Relaxed surfaces of HgZnSnS4 (I-4)

Miller indices refer to the conventional cell with roughly a = 5.7 Å, c = 10.6 Å. A slab's termination, or an adsorbate's site, needn't be the most stable one. Unless it was free, the lattice is the bulk crystal's, which may come from another functional.

A (101) slab (3 Hg, 12 S, 3 Sn and 3 Zn atoms), relaxed in r2SCAN+rVV10 with the first 7 atoms held:
21
Lattice="5.6107 0 0 -2.8054 6.0126 0 0 0 27.9436" pbc="T T F"
S -1.363 5.376 12.103
Hg 2.805 3.395 12.817
S 4.361 1.466 13.43
Sn 0 5.747 14.057
S 1.363 3.924 14.855
Zn 0 2.086 15.298
S 1.249 0.195 15.841
S 1.743 1.774 7.01
Hg 0.18 0.54 8.332
S -1.265 4.195 8.414
Sn 2.82 2.465 9.01
S 4.073 0.587 9.994
Zn -0.035 4.669 10.306
S 1.278 2.843 10.843
S 4.285 2.758 17.094
Hg 2.784 0.869 17.78
S 1.474 4.836 18.283
Sn -0.018 3.103 19.116
Zn 3.096 5.269 19.765
S 1.362 1.268 19.878
S -1.421 3.695 20.907

A (100) slab (4 Hg, 16 S, 4 Sn and 4 Zn atoms), relaxed in r2SCAN+rVV10:
28
Lattice="5.6107 0 0 0 10.6361 0 0 0 25.8078" pbc="T T F"
S 4.542 6.404 7.111
S 1.477 9.373 7.275
Sn 0.017 7.995 8.495
Hg 2.976 5.986 8.859
Zn 2.516 10.24 9.044
S 1.474 1.433 9.913
S 4.288 3.911 10.085
S 4.164 9.144 10.093
S 1.243 6.786 10.286
Hg 0.025 0.061 11.521
Sn 2.827 2.67 11.503
Zn 5.586 5.215 11.473
S 4.268 6.698 12.745
S 1.248 3.878 12.873
S 1.558 9.196 12.935
S 4.148 1.38 13.063
Hg 2.781 5.379 14.287
Sn 5.589 7.988 14.304
Zn 2.83 10.533 14.335
S 1.563 1.468 15.522
S 4.252 3.826 15.715
S 4.128 9.229 15.723
S 1.332 6.751 15.895
Zn 0.289 4.922 16.764
Hg 5.44 0.668 16.949
Sn 2.789 2.677 17.313
S 1.329 4.055 18.533
S 3.874 1.086 18.697

A (121) slab (5 Hg, 20 S, 5 Sn and 5 Zn atoms), relaxed in r2SCAN+rVV10 with the first 13 atoms held:
35
Lattice="6.6349 0 0 0.4821 10.332 0 0 0 26.3568" pbc="T T F"
S 4.393 0.971 11.12
Sn 5.69 5.221 11.414
S 3.462 4.431 11.89
Hg 4.745 8.919 12.024
S 2.339 8.103 12.277
S 1.185 1.509 12.81
Zn 2.372 5.983 13.245
S 6.765 5.43 13.562
Sn 1.427 9.681 13.856
S 5.834 8.89 14.332
Hg 6.635 3.047 14.466
S 4.23 2.231 14.719
S 3.558 5.968 15.252
S 5.009 9.471 7.521
S 3.677 2.931 7.76
S 2.407 6.464 8.113
Zn 4.255 7.621 8.498
Sn 3.519 0.855 8.829
Hg 1.413 8.431 9.033
S 1.06 0.476 9.056
Hg 2.533 4.257 9.487
S 6.659 3.692 9.868
S 5.763 7.354 10.265
Zn 6.605 1.558 10.826
Zn 4.322 0.161 15.721
S 2.549 9.884 15.98
Sn 3.319 3.792 16.34
S 1.05 3.057 16.802
Hg 2.614 7.543 16.972
S 5.522 0.202 17.698
Zn 6.322 4.628 17.719
S 0.51 6.677 18.164
S 4.35 3.936 18.445
Sn 5.498 8.391 18.37
S 3.554 7.723 19.37

A (123) slab (6 Hg, 24 S, 6 Sn and 6 Zn atoms), relaxed in r2SCAN+rVV10 with the first 18 atoms held:
42
Lattice="6.6349 0 0 -2.3723 12.3196 0 0 0 28.1545" pbc="T T F"
S -1.572 11.677 11.744
Hg 1.89 1.642 12.079
S 1.76 9.888 12.513
Sn 2.835 12.045 12.591
S 4.967 8.141 12.822
Zn -0.482 10.128 13.103
S 1.923 6.153 13.284
S 5.063 4.011 13.792
Hg -0.482 6.295 14.127
S 1.76 2.222 14.561
Sn 2.835 4.379 14.639
S 4.967 0.475 14.87
Zn 6.153 2.462 15.151
S -0.449 10.807 15.333
S 2.691 8.665 15.84
Hg 3.78 10.949 16.175
S -0.612 6.876 16.609
Sn 0.463 9.033 16.687
S 0.3 4.271 6.917
S 3.553 2.404 7.579
Sn 1.278 2.592 8.324
S 0.216 0.467 8.354
Hg 5.121 4.56 8.422
S 4.414 8.989 8.946
Zn 4.862 1.226 8.98
S 0.933 7.075 9.701
Hg 2.462 9.11 10.324
S 4.218 5.307 10.531
Sn -1.283 7.473 10.515
S 0.866 3.431 10.624
Zn 1.916 5.429 11.008
S 4.287 1.424 11.191
Zn 3.802 6.978 16.758
S 2.606 5.088 17.021
S -0.42 3.305 17.201
S 3.196 11.737 18.548
Hg 3.912 3.642 18.611
Zn 0.894 11.843 18.752
Sn -0.092 1.632 18.901
S 0.097 9.747 18.889
S 2.265 1.444 19.293
S 5.231 2.816 20.518
